Relaxed surfaces of HfTa3Si2 (Fmm2)

Miller indices refer to the conventional cell with roughly a = 5.1 Å, b = 8.9 Å, c = 8.8 Å. A slab's termination, or an adsorbate's site, needn't be the most stable one. Unless it was free, the lattice is the bulk crystal's, which may come from another functional.

A (335) slab (10 Hf, 20 Si and 30 Ta atoms), relaxed in r2SCAN with the first 22 atoms held:
60
Lattice="5.1218 0 0 1.1995 17.1741 0 0 0 26.699" pbc="T T F"
Hf 5.122 6.716 11.306
Si 1.232 17.071 11.348
Si 3.825 10.873 11.912
Ta 3.858 4.121 12.01
Ta 1.35 2.038 12.216
Ta 3.772 13.519 12.179
Hf 1.264 11.494 12.433
Si 1.297 4.675 12.476
Si 5.089 15.651 13.04
Ta 5.122 8.899 13.138
Ta 3.837 1.123 13.307
Ta 2.614 6.816 13.344
Si 2.561 9.453 13.603
Hf 2.528 16.272 13.561
Si 5.154 3.255 14.167
Ta 1.264 13.677 14.266
Ta 5.101 5.901 14.434
Ta 3.878 11.594 14.472
Hf 2.593 3.876 14.689
Si 3.825 14.231 14.731
Si 1.297 8.033 15.295
Ta 1.329 1.281 15.393
Ta 5.116 2.086 7.711
Si 2.586 2.868 7.819
Ta 2.7 0.241 7.934
Si 1.287 13.73 8.456
Ta 1.273 7.001 8.865
Si 3.856 7.569 8.887
Ta 1.221 16.364 8.858
Ta 3.908 4.88 8.972
Hf 3.781 14.382 8.992
Si 1.287 1.343 9.732
Ta 1.229 3.993 9.876
Ta 2.517 11.776 9.878
Si 5.083 12.233 9.991
Ta 5.175 9.57 10.103
Hf 3.829 1.956 10.188
Si 2.564 6.08 10.828
Ta 3.795 16.502 10.842
Ta 2.498 8.71 10.991
Ta 1.297 14.38 11.088
Ta 1.243 10.744 15.571
Ta 5.135 16.383 15.612
Si 3.884 1.815 15.837
Hf 3.868 8.67 15.815
Ta 2.615 6.066 16.54
Ta 2.502 15.596 16.513
Si 2.578 12.869 16.567
Ta 5.192 3.941 16.75
Si 5.162 6.574 16.942
Hf 5.14 13.528 16.982
Ta 2.563 3.118 17.64
Ta 3.887 10.788 17.585
Si 2.637 0.386 17.659
Ta 1.278 8.773 17.799
Hf 0.119 1.134 18.006
Si 1.255 11.336 18.205
Ta 3.75 7.803 18.666
Si 3.876 5.11 18.788
Hf 1.346 5.918 19.126

A (121) slab (7 Hf, 14 Si and 21 Ta atoms), relaxed in r2SCAN with the first 16 atoms held:
42
Lattice="5.0696 0 0 -0.0395 12.5112 0 0 0 25.9468" pbc="T T F"
Ta 3.87 7.967 11.186
Ta 1.328 10.017 11.151
Ta 0.078 5.296 11.638
Hf 2.556 3.22 11.699
Si 2.618 5.86 12.191
Si 0.064 12.115 12.191
Ta 2.633 0.163 12.749
Ta 0.091 2.213 12.715
Ta 3.87 10.003 13.202
Hf 1.278 7.927 13.263
Si 3.896 4.311 13.755
Si 1.341 10.567 13.755
Ta 1.355 4.87 14.313
Ta 3.883 6.92 14.279
Hf 0.041 0.123 14.826
Ta 2.633 2.199 14.766
Si 3.799 10.52 7.456
Ta 3.921 0.492 8.218
Ta 1.366 11.044 8.273
Hf 0.03 6.248 8.621
Ta 2.608 8.408 8.682
Si 2.594 2.752 8.883
Si 0.064 8.898 8.889
Ta 0.035 3.317 9.693
Ta 2.611 5.27 9.657
Ta 1.362 0.597 10
Hf 3.82 10.961 10.161
Si 1.315 7.405 10.638
Si 3.896 1.149 10.658
Si 0.102 2.747 15.262
Si 2.637 9.013 15.331
Ta 2.583 11.687 15.841
Ta 0.095 9.589 15.914
Ta 1.376 6.841 16.253
Hf 3.893 4.862 16.408
Si 3.908 7.488 16.989
Si 1.385 1.276 17.099
Ta 1.407 3.868 17.122
Ta 3.893 1.765 17.265
Ta -0.033 11.683 17.687
Hf 2.431 9.641 17.898
Si 2.602 12.207 18.518

A (313) slab (8 Hf, 16 Si and 24 Ta atoms), relaxed in r2SCAN with the first 20 atoms held:
48
Lattice="5.0696 0 0 -1.2773 13.5152 0 0 0 25.8574" pbc="T T F"
Ta 1.368 3.078 10.761
Hf 3.833 12.082 10.797
Ta 2.633 8.996 10.994
Si 0.103 9.776 11.119
Si 1.381 0.646 11.843
Ta 3.91 1.425 11.975
Hf 0.041 7.338 12.245
Ta 1.368 11.849 12.208
Ta 3.91 4.252 12.441
Si 1.381 5.032 12.567
Si 1.381 9.418 13.291
Ta 3.91 10.196 13.422
Hf 1.318 2.594 13.692
Ta 2.645 7.105 13.656
Ta -1.16 13.023 13.889
Si 2.658 0.288 14.014
Si 2.658 4.674 14.738
Ta 0.118 5.452 14.87
Ta 3.922 2.361 15.104
Hf 1.318 11.365 15.14
Si 3.991 1.343 7.446
Ta 1.414 2.247 7.933
Si 3.912 5.802 8.049
Hf 2.503 8.041 8.037
Ta 3.808 12.584 8.074
Ta 1.415 5.018 8.263
Si 3.969 10.111 8.8
Hf 3.852 3.378 9.186
Ta 1.439 10.904 9.165
Ta 0.072 7.804 9.361
Ta 2.553 0.184 9.466
Si 0.017 1.027 9.716
Si 0.076 5.391 10.421
Ta 2.632 6.167 10.517
Ta 0.111 8.293 15.372
Si 2.679 9.054 15.443
Si 2.742 13.417 16.168
Ta 1.468 0.713 16.381
Hf 2.631 6.637 16.632
Ta 1.322 3.558 16.678
Ta 3.918 11.051 16.7
Si 3.892 4.303 17.036
Ta 0.131 6.475 17.591
Ta 1.319 9.462 17.608
Hf 3.88 1.838 17.942
Si 3.916 8.716 17.878
Ta 1.297 12.208 17.969
Si 3.825 13.022 18.412

A (101) slab (10 Hf, 20 Si and 30 Ta atoms), relaxed in r2SCAN with the first 24 atoms held:
60
Lattice="8.8899 0 0 0 10.1392 0 0 0 26.0043" pbc="T T F"
Si 2.222 1.174 11.164
Si 6.667 1.174 11.164
Ta 3.012 3.714 11.168
Ta 5.878 3.714 11.168
Si 2.222 6.244 11.164
Si 6.667 6.244 11.164
Ta 3.012 8.784 11.168
Ta 5.878 8.784 11.168
Ta 0 4.979 11.902
Ta 0 10.049 11.902
Hf 4.445 1.237 12.672
Hf 4.445 6.306 12.672
Ta 1.433 2.437 13.368
Ta 7.457 2.437 13.368
Si 2.222 4.966 13.365
Si 6.667 4.966 13.365
Ta 1.433 7.506 13.368
Ta 7.457 7.506 13.368
Si 2.222 10.036 13.365
Si 6.667 10.036 13.365
Ta 4.445 3.702 14.103
Ta 4.445 8.771 14.103
Hf 0 5.029 14.873
Hf 0 10.099 14.873
Ta 0 2.864 7.728
Hf 4.445 3.849 8.43
Hf 4.445 8.902 8.405
Si 2.259 2.362 8.826
Si 6.631 2.362 8.826
Si 2.237 7.487 8.792
Si 6.652 7.487 8.792
Ta 1.418 4.852 9.094
Ta 7.472 4.852 9.094
Ta 1.428 9.984 9.125
Ta 7.461 9.984 9.125
Ta 4.445 6.296 9.749
Ta 4.445 1.204 9.766
Hf 0 7.566 10.292
Hf 0 2.495 10.483
Ta 2.993 1.134 15.632
Ta 5.897 1.134 15.632
Si 2.225 3.641 15.556
Si 6.665 3.641 15.556
Ta 2.981 6.192 15.573
Ta 5.909 6.192 15.573
Si 2.233 8.703 15.562
Si 6.657 8.703 15.562
Ta 0 7.504 16.384
Ta 0 2.448 16.511
Hf 4.445 3.827 17.091
Hf 4.445 8.659 17.114
Ta 1.417 0.006 17.576
Ta 7.473 0.006 17.576
Ta 1.367 5.037 17.56
Ta 7.523 5.037 17.56
Si 2.121 7.555 17.848
Si 6.769 7.555 17.848
Ta 4.445 1.171 18.043
Si 2.191 2.495 17.973
Si 6.699 2.495 17.973

A (137) slab (10 Hf, 20 Si and 30 Ta atoms), relaxed in r2SCAN with the first 24 atoms held:
60
Lattice="8.8337 0 0 -2.2742 9.9779 0 0 0 25.6906" pbc="T T F"
Si 4.342 7.631 10.876
Hf 6.56 6.125 11.042
Ta 8.075 3.177 11.144
Ta 5.081 3.253 11.182
Ta 6.597 0.272 11.351
Si 6.541 8.782 11.439
Si -0.094 9.932 12.001
Hf 2.124 8.425 12.167
Ta 3.64 5.477 12.27
Ta 0.646 5.553 12.307
Ta 2.161 2.572 12.477
Si 4.379 1.104 12.564
Si 6.578 2.254 13.127
Hf -0.038 0.748 13.292
Ta -0.796 7.777 13.395
Ta 5.044 7.853 13.432
Ta 6.56 4.872 13.602
Si -0.056 3.404 13.689
Si 2.143 4.554 14.252
Hf 4.361 3.048 14.418
Ta 5.876 0.1 14.52
Ta 2.882 0.176 14.558
Ta 2.124 7.173 14.727
Si 4.342 5.705 14.815
Si -0.04 0.679 7.503
Hf 0.019 9.116 7.607
Ta 1.337 6.359 7.934
Si 2.081 1.82 7.986
Ta -1.352 6.468 8.006
Ta -0.061 3.286 8.157
Si 4.407 3.097 8.563
Hf 6.589 1.459 8.753
Ta 5.873 8.576 8.939
Si 6.522 4.194 9.049
Ta 4.356 5.752 9.132
Ta 2.707 8.556 9.069
Si -0.031 5.278 9.823
Ta 3.658 0.892 9.941
Hf 2.204 3.78 9.852
Ta 0.648 0.96 10.093
Ta -0.046 7.926 10.202
Si 2.143 6.42 10.362
Si 6.53 6.909 15.364
Hf -0.097 5.388 15.464
Ta 1.47 2.391 15.628
Ta 7.299 2.48 15.77
Si -0.114 8.054 15.893
Ta 6.471 9.529 15.956
Si 2.132 9.129 16.602
Ta 5.966 4.727 16.676
Ta 2.811 4.697 16.766
Hf 4.332 7.529 16.763
Ta 4.281 1.812 16.885
Si 6.515 0.343 17.128
Si 0.009 1.553 17.709
Ta 1.216 6.818 17.727
Ta -1.404 6.853 17.806
Hf -0.105 9.923 17.787
Ta -0.06 4.164 17.935
Si 2.199 2.659 18.208

A (331) slab (8 Hf, 16 Si and 24 Ta atoms), relaxed in r2SCAN with the first 18 atoms held:
48
Lattice="5.1218 0 0 1.2642 13.3381 0 0 0 26.5674" pbc="T T F"
Si 3.89 11.075 11.468
Hf 1.329 11.874 11.602
Ta 2.572 8.801 11.808
Ta 3.943 4.347 11.856
Ta 5.187 1.347 12.074
Si 2.626 2.061 12.194
Si 2.626 6.385 12.92
Hf 5.187 7.185 13.054
Ta 1.308 4.111 13.26
Ta 3.943 12.995 13.308
Ta 5.187 9.995 13.526
Si 2.626 10.709 13.646
Si 1.361 1.695 14.372
Hf 3.922 2.495 14.506
Ta 1.308 12.759 14.712
Ta 2.679 8.305 14.76
Ta 3.922 5.306 14.978
Si 1.361 6.019 15.098
Si 5.095 2.676 7.688
Ta 1.311 4.943 7.915
Ta 2.517 2.025 7.984
Si 5.12 7.113 8.428
Hf 2.534 7.912 8.714
Ta 3.846 4.783 8.918
Ta 0.087 0.424 9.082
Si 5.115 11.48 9.114
Ta 2.504 10.717 9.341
Si 3.874 2.428 10.066
Hf 1.287 3.206 10.164
Ta 2.553 0.169 10.331
Ta 5.226 9.086 10.257
Ta 1.345 6.038 10.59
Si 3.918 6.771 10.708
Si 1.335 10.336 15.812
Hf 3.916 11.129 15.954
Ta 1.413 3.618 16.211
Ta 5.138 8.048 16.298
Ta 2.704 0.624 16.469
Si 0.128 1.32 16.535
Ta 3.905 3.353 17.406
Si 5.194 5.613 17.398
Hf 2.669 6.431 17.409
Ta 1.4 12.295 17.646
Ta 2.763 9.304 17.682
Si 5.29 9.946 18.161
Ta 3.961 12.172 18.644
Hf 1.491 1.933 18.713
Si 4.033 1.06 18.856

A (117) slab (9 Hf, 18 Si and 27 Ta atoms), relaxed in r2SCAN with the first 22 atoms held:
54
Lattice="5.1218 0 0 -1.3938 16.0684 0 0 0 26.4421" pbc="T T F"
Ta 1.264 4.098 11.116
Si -0.032 6.42 11.209
Ta -0.044 14.079 11.322
Ta 2.443 12.709 11.711
Si 3.825 4.296 11.812
Hf 2.528 6.642 11.989
Ta 2.464 15.918 12.321
Si 2.561 2.171 12.414
Ta 2.549 9.83 12.528
Ta -0.086 8.46 12.916
Si 1.297 0.047 13.017
Hf 0 2.393 13.195
Ta -0.065 11.669 13.526
Si 3.76 13.991 13.62
Ta 0.021 5.581 13.733
Ta 2.508 4.211 14.121
Si 2.496 11.866 14.222
Hf 1.199 14.212 14.4
Ta 2.528 7.419 14.731
Si 1.232 9.741 14.825
Ta 2.614 1.331 14.938
Ta 3.707 16.03 15.326
Si 3.966 3.254 7.565
Ta 0.092 0.99 7.858
Si 2.651 1.081 7.993
Hf 1.353 3.485 8.341
Si -0.095 14.906 8.666
Ta 1.348 6.402 9.104
Ta 1.191 12.712 9.079
Ta 3.819 5.125 9.348
Si 3.753 12.793 9.302
Hf 2.466 15.209 9.578
Si 2.488 10.602 9.88
Ta 3.775 8.249 10.012
Ta 3.942 2.274 10.114
Ta 1.284 0.921 10.424
Si 1.221 8.569 10.502
Hf -0.099 10.877 10.814
Si -0.034 7.619 15.395
Hf 3.789 10.013 15.8
Ta 0.022 3.126 15.951
Si 3.831 5.47 15.987
Ta 3.753 13.229 16.133
Ta 1.125 11.85 16.386
Si 2.553 3.356 16.581
Hf 1.261 5.765 16.951
Ta 1.234 14.934 17.052
Ta 1.261 8.86 17.234
Si 1.3 1.142 17.324
Ta 3.721 7.5 17.558
Si 3.728 15.12 17.888
Hf 3.858 1.54 18.063
Ta 3.902 4.587 18.377
Ta 1.212 3.326 18.746

A (021) slab (6 Hf, 12 Si and 18 Ta atoms), relaxed in r2SCAN with the first 12 atoms held:
36
Lattice="5.0893 0 0 -2.5446 9.8315 0 0 0 25.6056" pbc="T T F"
Ta 0 6.046 11.508
Ta 0 9.3 11.465
Si 1.272 3.739 11.792
Si 3.817 3.739 11.792
Ta 0 1.421 12.081
Hf 2.545 7.931 12.158
Ta 2.545 5.389 13.447
Ta 2.545 2.135 13.49
Si -1.272 9.659 13.774
Si 1.272 9.659 13.774
Hf 0 4.02 14.141
Ta 0 7.341 14.064
Si 1.34 1.666 7.74
Si 3.75 1.666 7.74
Ta 2.545 7.242 7.657
Ta 2.545 4.058 7.824
Hf 0 5.973 8.14
Ta 0 9.197 8.222
Ta 0 3.347 9.331
Ta 0 0.146 9.486
Si -1.263 7.653 9.843
Si 1.263 7.653 9.843
Ta 2.545 5.369 10.101
Hf 2.545 1.995 10.175
Ta 0 1.485 15.432
Ta 2.545 8.032 15.454
Si -1.304 5.728 15.729
Si 1.304 5.728 15.729
Ta 2.545 3.385 16.099
Hf 2.545 0.175 16.248
Ta 0 4.179 17.324
Ta 0 7.386 17.257
Si 1.188 1.893 17.845
Si 3.901 1.893 17.845
Ta 2.545 9.293 17.774
Hf 2.545 6.123 18.072

A (012) slab (6 Hf, 12 Si and 18 Ta atoms), relaxed in r2SCAN with the first 12 atoms held:
36
Lattice="5.0893 0 0 -2.5446 9.9124 0 0 0 25.5297" pbc="T T F"
Ta 0 6.705 11.432
Hf 2.545 0.108 11.52
Si 1.272 2.46 11.776
Si 3.817 2.46 11.776
Ta 2.545 4.773 12.11
Ta 2.545 8.122 12.131
Ta 0 0.779 13.399
Hf 0 4.094 13.487
Si -1.272 6.446 13.742
Si 1.272 6.446 13.742
Ta 2.545 2.196 14.097
Ta 0 8.76 14.076
Hf 0 1.944 7.556
Ta 2.545 8.717 7.659
Si 1.19 4.42 7.817
Si 3.9 4.42 7.817
Ta 0 6.81 8.238
Ta 2.545 0.11 8.324
Ta 2.545 2.746 9.38
Hf 2.545 6.018 9.49
Si -1.288 8.374 9.862
Si 1.288 8.374 9.862
Ta 0 0.791 10.109
Ta 0 4.142 10.22
Ta 2.545 4.748 15.33
Hf 2.545 8.109 15.406
Si 1.267 0.541 15.702
Si 3.823 0.541 15.702
Ta 0 2.869 16.139
Ta 0 6.164 16.155
Ta 0 8.731 17.243
Hf 2.545 2.07 17.477
Si 1.337 4.529 17.717
Si 3.753 4.529 17.717
Ta 2.545 6.902 17.835
Ta 2.545 9.867 17.898
